Relaxed structures from a DFT study of Zr-Al divacancy in Zr4Al3 (P6/mmm)

They can include metastable forms and reference structures, such as a clean host or a free molecule. Learned potentials proposed many of the starting structures, and made any amorphous part.

A periodic cell (Al80Zr107), relaxed in r2SCAN:
187
Lattice="0 0 -16.1459 8.1645 -14.1413 0 -8.1645 -14.1413 0" pbc="T T T"
Al -1.35 -21.203 -16.144
Al -2.702 -18.856 -16.124
Al -6.795 -16.499 -16.143
Al -4.067 -16.503 -16.123
Al -1.351 -16.514 -16.12
Al 1.356 -16.515 -16.137
Al -0.001 -14.151 -16.132
Al -5.435 -14.144 -16.139
Al -4.08 -11.786 -16.144
Zr -2.716 -23.568 -14.75
Zr 2.729 -14.146 -14.762
Zr -2.715 -4.719 -14.756
Zr -5.431 -18.857 -14.742
Zr 0.011 -18.867 -14.678
Zr -2.71 -14.153 -14.72
Zr -8.156 -14.145 -14.744
Zr -5.442 -9.427 -14.749
Zr 0.003 -9.428 -14.748
Zr 0.003 -25.145 -13.457
Zr 2.753 -17.302 -13.481
Zr 5.455 -15.718 -13.466
Zr -5.436 -12.579 -13.451
Zr 0.004 -12.573 -13.467
Zr 5.447 -12.575 -13.46
Zr -2.717 -11.005 -13.457
Zr 2.723 -11.002 -13.46
Zr -2.72 -7.859 -13.459
Zr 2.727 -7.86 -13.456
Zr 0.005 -6.288 -13.457
Zr 0.012 -3.143 -13.454
Zr 0.001 -21.985 -13.429
Zr -2.71 -20.436 -13.438
Zr 2.707 -20.423 -13.434
Zr -2.68 -17.314 -13.387
Zr 0.01 -15.757 -13.406
Zr -5.422 -15.723 -13.437
Zr -8.153 -14.146 -12.162
Zr 2.751 -14.122 -12.194
Zr -5.439 -9.441 -12.174
Zr 0.003 -9.434 -12.164
Zr 5.436 -9.45 -12.174
Zr -2.7 -4.719 -12.18
Zr 2.704 -4.723 -12.171
Zr -2.707 -14.14 -12.128
Zr 0.018 -18.855 -11.878
Al 1.496 -16.468 -10.948
Al 0 -23.585 -10.774
Al -1.373 -21.257 -10.766
Al 1.375 -21.244 -10.759
Al -2.776 -18.889 -10.792
Al 2.766 -18.862 -10.774
Al 4.107 -16.498 -10.771
Al -0.014 -14.159 -10.844
Al 5.441 -14.143 -10.761
Al -6.801 -11.794 -10.762
Al -4.081 -11.785 -10.764
Al -1.352 -11.785 -10.767
Al 1.351 -11.812 -10.759
Al 4.073 -11.798 -10.753
Al 6.803 -11.793 -10.762
Al -2.717 -9.433 -10.765
Al 2.718 -9.439 -10.759
Al -4.074 -7.08 -10.775
Al -1.358 -7.075 -10.762
Al 1.359 -7.074 -10.761
Al 4.081 -7.08 -10.762
Al 0 -4.714 -10.756
Al -1.35 -2.354 -10.761
Al -6.776 -16.499 -10.749
Al -3.996 -16.495 -10.743
Al -5.43 -14.149 -10.75
Zr -1.064 -16.782 -9.979
Zr 2.719 -23.564 -9.37
Zr 5.421 -18.851 -9.369
Zr 2.669 -14.173 -9.359
Zr 0.001 -9.439 -9.359
Zr 5.443 -9.427 -9.37
Zr 2.709 -4.714 -9.356
Zr -0.001 -0.004 -9.36
Zr -2.721 -14.109 -9.341
Zr -0.006 -25.135 -8.079
Zr -0.002 -22.021 -8.098
Zr -2.706 -20.384 -8.102
Zr 2.723 -20.422 -8.105
Zr 2.638 -17.248 -8.128
Zr 5.412 -15.714 -8.079
Zr -5.433 -12.577 -8.066
Zr -0.008 -12.571 -8.067
Zr 5.425 -12.579 -8.075
Zr -2.713 -11.019 -8.071
Zr 2.71 -11.008 -8.072
Zr 2.728 -7.853 -8.077
Zr -2.732 -7.849 -8.082
Zr 0.001 -6.281 -8.075
Zr -0.015 -3.139 -8.069
Zr -2.896 -17.261 -7.986
Zr -5.448 -15.705 -8.04
Al 0.167 -15.519 -7.725
Zr -0.014 -18.829 -7.156
Zr 2.715 -23.562 -6.79
Zr -5.435 -18.839 -6.776
Zr 5.422 -18.843 -6.796
Zr 2.706 -14.137 -6.761
Zr 8.153 -14.14 -6.782
Zr 0 -9.428 -6.786
Zr 5.438 -9.424 -6.789
Zr -2.721 -14.116 -6.741
Al 2.677 -18.84 -5.455
Al 1.351 -25.921 -5.386
Al -0.008 -23.554 -5.401
Al -4.06 -21.178 -5.402
Al -1.352 -21.179 -5.438
Al 1.337 -21.174 -5.444
Al 4.067 -21.196 -5.407
Al -2.653 -18.803 -5.396
Al -6.796 -16.492 -5.373
Al 1.286 -16.532 -5.353
Al 4.032 -16.497 -5.406
Al 6.787 -16.494 -5.39
Al -5.457 -14.131 -5.373
Al 5.428 -14.143 -5.387
Al -4.087 -11.775 -5.385
Al -1.359 -11.769 -5.383
Al 1.348 -11.795 -5.383
Al 4.073 -11.783 -5.383
Al 6.795 -11.78 -5.392
Al -2.723 -9.417 -5.39
Al 2.723 -9.419 -5.389
Al -1.365 -7.061 -5.394
Al 1.365 -7.06 -5.392
Al -0.005 -4.707 -5.387
Al -4.051 -16.474 -5.334
Al -0.035 -14.146 -5.303
Zr 2.715 -23.559 -3.99
Zr 0.02 -18.893 -4.046
Zr -5.431 -18.843 -3.981
Zr 5.431 -18.847 -3.998
Zr -2.756 -14.079 -3.965
Zr 2.71 -14.142 -3.971
Zr 8.15 -14.135 -3.982
Zr 0.002 -9.416 -3.986
Zr 5.44 -9.422 -3.991
Zr -0.005 -25.13 -2.699
Zr -0.003 -21.978 -2.713
Zr -2.703 -20.405 -2.71
Zr 2.702 -20.415 -2.717
Zr -2.731 -17.294 -2.667
Zr 2.699 -17.294 -2.706
Zr -5.434 -15.711 -2.682
Zr 0.012 -15.709 -2.663
Zr 5.437 -15.715 -2.698
Zr -5.444 -12.565 -2.689
Zr -0.011 -12.57 -2.678
Zr 5.44 -12.567 -2.697
Zr -2.728 -10.997 -2.692
Zr 2.723 -10.991 -2.693
Zr -2.729 -7.847 -2.703
Zr 2.728 -7.848 -2.699
Zr 0.001 -6.279 -2.701
Zr -0.004 -3.142 -2.695
Zr -2.718 -23.563 -1.409
Zr 2.719 -23.563 -1.407
Zr 0.004 -18.864 -1.424
Zr -5.423 -18.848 -1.399
Zr 2.712 -14.151 -1.4
Zr -8.163 -14.141 -1.403
Zr -2.72 -14.143 -1.389
Zr 0.001 -9.423 -1.407
Zr -2.722 -4.715 -1.415
Al -1.358 -25.925 -0.005
Al 0.002 -23.564 0
Al -4.073 -21.21 -0.002
Al 1.356 -21.204 0
Al 4.08 -21.211 -0.004
Al 2.712 -18.862 -0.007
Al 4.086 -16.505 -0.014
Al 5.447 -14.143 -0.008
Al -6.801 -11.784 0
Al -1.361 -11.786 0.001
Al 1.362 -11.785 -0.004
Al 4.085 -11.783 -0.007
Al -2.722 -9.426 -0.003
Al 2.726 -9.425 -0.005
Al -1.359 -7.07 -0.007
Al 1.367 -7.068 -0.005
Al 0.007 -4.715 -0.004
Al -1.355 -2.36 -0.007
